Relaxed structures from a DFT study of a free-standing 0.42 nm diameter [110] nanowire of NbP (I41md); 4 atoms per repeat

They can include metastable forms, forms that only their symmetry keeps from distorting, and reference structures, such as a clean host or a free molecule. Many lattices were held, and may come from another functional.

A wire (2 Nb and 2 P atoms), relaxed in PBEsol:
4
Lattice="4.7377 0 0 0 13.6 0 0 -6.8 11.778" pbc="T F F"
P 1.184 1.965 5.571
P 3.553 4.836 5.57
Nb 3.553 2.578 6.208
Nb 1.184 4.221 6.207

A wire (2 Nb and 2 P atoms), relaxed in r2SCAN:
4
Lattice="4.7377 0 0 0 13.6 0 0 -6.8 11.778" pbc="T F F"
P 1.184 1.961 5.572
P 3.553 4.839 5.572
Nb 3.553 2.567 6.206
Nb 1.184 4.233 6.206

A wire (2 Nb and 2 P atoms, net moment 0.4 μB), relaxed in r2SCAN:
4
Lattice="4.7377 0 0 0 13.6 0 0 -6.8 11.778" pbc="T F F"
P 1.184 1.93 5.697
P 3.553 4.867 5.782
Nb 1.184 4.298 5.968
Nb 3.553 2.505 6.109
